Relaxed structures: P42/mnm GeO2(110) on C2/m AlWO4(20-1)

2 cells of GeO2(110) on 1 of AlWO4(20-1), with [001] along [010]; the film is strained by +1.3% and −0.7% in the plane and +0.5% along its normal. The learned potential PET-MAD placed the film on the substrate, for up to three pairs of terminations. DFT then relaxed up to 6 Å on each side of the interface, with the rest of the substrate held and the rest of the film rigid, and the same atoms of each slab alone.

The interface (14 Al, 24 Ge, 104 O and 14 W atoms), relaxed in r2SCAN+rVV10:
156
Lattice="5.7096 0 0 2.8548 6.3002 0 0 0 56" pbc="T T F"
O 5.712 0.028 7.371
O 5.709 6.24 7.621
O 1.408 1.936 8.746
O 4.301 1.933 8.745
O 4.245 4.303 8.74
O 7.173 4.305 8.74
W 4.185 6.264 8.76
W 7.238 6.264 8.763
Al 5.71 3.148 8.946
Al 2.855 3.077 9.107
O 5.709 6.297 10.117
O 2.853 6.253 10.241
O 5.707 3.159 10.718
O 2.856 3.108 10.891
Al 2.854 0.025 12.043
O 1.387 1.226 12.134
O 4.321 1.225 12.135
O 4.31 5.04 12.139
O 7.109 5.04 12.138
W 4.411 3.133 12.205
W 7.009 3.134 12.205
Al 2.854 6.242 12.248
O 2.855 3.146 13.484
O 5.71 3.112 13.672
O 2.855 0.006 13.974
O 2.855 6.273 14.162
Al 2.855 3.166 15.357
O 1.448 1.886 15.466
O 4.261 1.886 15.466
O 4.303 4.386 15.456
O 7.116 4.386 15.456
W 4.407 6.286 15.461
W 7.012 6.286 15.461
Al 5.71 3.106 15.565
O 2.855 6.3 16.759
O 5.71 6.266 16.948
O 2.855 3.16 17.249
O 5.71 3.126 17.438
Al 5.71 0.02 18.632
O 1.448 1.239 18.731
O 4.261 1.239 18.731
W 1.552 3.14 18.736
W 4.157 3.14 18.736
O 4.261 5.04 18.741
O 7.158 5.04 18.741
Al 5.71 6.26 18.84
O 5.71 3.153 20.034
O 2.855 3.119 20.223
O 5.71 0.014 20.524
O 5.71 6.28 20.713
Al 5.71 3.173 21.907
O 1.407 1.893 22.016
O 4.303 1.893 22.016
O 4.261 4.393 22.006
O 7.158 4.393 22.006
W 4.157 6.293 22.011
W 7.262 6.293 22.011
Al 2.855 3.113 22.115
O 2.855 0.006 23.309
O 2.855 6.273 23.498
O 5.71 3.167 23.799
O 2.855 3.133 23.988
Al 2.855 0.028 25.169
O 1.404 1.247 25.277
O 4.305 1.247 25.277
W 4.404 3.147 25.296
W 7.016 3.147 25.296
O 4.303 5.046 25.288
O 7.116 5.046 25.288
Al 2.854 6.265 25.372
O 2.855 3.164 26.608
O 5.71 3.123 26.782
O 2.853 0.015 27.056
O 2.853 6.293 27.244
W 4.161 -0.001 28.531
W 4.4 6.299 28.531
O 1.451 1.898 28.581
O 4.255 1.898 28.581
Al 2.853 3.178 28.575
O 4.295 4.401 28.578
O 7.12 4.402 28.578
Al 5.708 3.119 28.671
O 5.708 0.008 29.825
O 5.708 6.29 29.989
O 5.708 3.145 30.526
O 2.851 3.166 30.514
Ge 4.275 3.156 31.736
Ge 7.138 3.156 31.738
Ge 5.707 0.006 31.77
O 1.422 1.225 31.783
O 4.282 1.224 31.784
O 4.273 5.086 31.785
O 7.14 5.087 31.783
Ge 2.852 0.003 31.869
O 2.853 3.146 32.965
O 5.704 3.167 32.966
O 2.856 0.007 33.713
O 5.711 0.012 33.69
Ge 1.42 0.005 34.907
Ge 4.291 0.005 34.906
O 1.427 1.935 34.896
O 4.283 1.934 34.892
Ge 2.855 3.155 34.878
Ge 5.709 3.156 34.874
O 4.281 4.376 34.893
O 7.138 4.375 34.897
O 2.855 0.005 36.102
O 5.71 0.005 36.102
O 2.855 3.151 36.804
O 5.71 3.151 36.804
Ge 0.001 0.003 38.016
Ge 2.856 0.003 38.016
O 1.428 1.219 38.019
O 4.283 1.219 38.019
Ge 1.428 3.153 38.016
Ge 4.283 3.153 38.016
O 4.284 5.086 38.015
O 7.138 5.086 38.015
O 2.855 3.155 39.227
O 5.71 3.155 39.227
O 0.001 0.001 39.93
O 2.855 0.001 39.93
Ge 1.428 0.003 41.142
Ge 4.283 0.003 41.142
O 1.429 1.936 41.141
O 4.284 1.936 41.141
Ge 2.856 3.153 41.142
Ge 5.711 3.153 41.142
O 4.283 4.369 41.145
O 7.138 4.369 41.145
O 2.855 0.005 42.353
O 5.71 0.005 42.353
O 2.855 3.151 43.056
O 5.71 3.151 43.056
Ge 1.428 3.152 44.215
Ge 4.283 3.152 44.215
Ge 0 0.001 44.32
Ge 2.855 0.001 44.32
O 1.428 1.237 44.266
O 4.283 1.237 44.266
O 4.283 5.066 44.262
O 7.138 5.066 44.262
O 2.855 3.154 45.454
O 5.71 3.154 45.454
O 2.856 6.298 46.198
O 5.711 6.298 46.198
Ge 2.855 3.149 47.257
Ge 5.709 3.149 47.257
O 1.428 1.986 47.537
O 4.283 1.986 47.537
O 4.282 4.31 47.548
O 7.136 4.31 47.548
Ge 4.281 6.299 47.557
Ge 7.136 6.299 47.557
O 2.853 0.005 48.638
O 5.708 0.005 48.638

The strained slab of P42/mnm GeO2(110) alone (24 Ge and 48 O atoms), relaxed in r2SCAN+rVV10:
72
Lattice="5.7096 0 0 2.8548 6.3002 0 0 0 32" pbc="T T F"
O 2.853 3.161 6.94
O 5.708 3.16 6.94
Ge 4.28 3.161 8.013
Ge 7.135 3.162 8.014
O 1.427 1.176 8.054
O 4.281 1.176 8.054
O 4.282 5.147 8.053
O 7.136 5.147 8.053
Ge 2.854 0.011 8.322
Ge 5.709 0.011 8.322
O 2.853 3.161 9.382
O 5.708 3.162 9.382
O 2.853 0.011 10.126
O 5.708 0.011 10.126
O 1.425 1.925 11.316
O 4.28 1.925 11.316
Ge 2.853 3.161 11.251
Ge 5.708 3.161 11.251
O 4.28 4.396 11.319
O 7.135 4.396 11.319
Ge 1.426 0.011 11.362
Ge 4.28 0.011 11.362
O 2.853 0.012 12.523
O 5.708 0.012 12.523
O 2.853 3.159 13.226
O 5.708 3.159 13.226
Ge 2.853 0.01 14.438
Ge 5.708 0.01 14.438
O 1.426 1.226 14.441
O 4.28 1.226 14.441
Ge 4.28 3.16 14.438
Ge 7.135 3.16 14.438
O 4.281 5.093 14.436
O 7.136 5.093 14.436
O 2.853 3.162 15.649
O 5.708 3.162 15.649
O 2.853 0.009 16.352
O 5.708 0.009 16.352
Ge 1.426 0.01 17.564
Ge 4.28 0.01 17.564
O 1.426 1.943 17.562
O 4.281 1.943 17.562
Ge 2.853 3.16 17.564
Ge 5.708 3.16 17.564
O 4.28 4.377 17.567
O 7.135 4.377 17.567
O 2.853 0.012 18.775
O 5.708 0.012 18.775
O 2.853 3.159 19.478
O 5.708 3.159 19.478
Ge 4.28 3.159 20.636
Ge 7.135 3.159 20.636
Ge 2.853 0.008 20.742
Ge 5.708 0.008 20.742
O 1.425 1.244 20.688
O 4.28 1.244 20.688
O 4.28 5.073 20.683
O 7.135 5.073 20.683
O 2.853 3.161 21.875
O 5.707 3.161 21.875
O 2.854 0.005 22.62
O 5.709 0.005 22.62
Ge 2.852 3.156 23.679
Ge 5.707 3.156 23.679
Ge 1.424 0.006 23.978
Ge 4.279 0.006 23.978
O 1.426 1.994 23.959
O 4.28 1.994 23.959
O 4.279 4.317 23.97
O 7.134 4.317 23.97
O 2.85 0.012 25.059
O 5.705 0.012 25.059
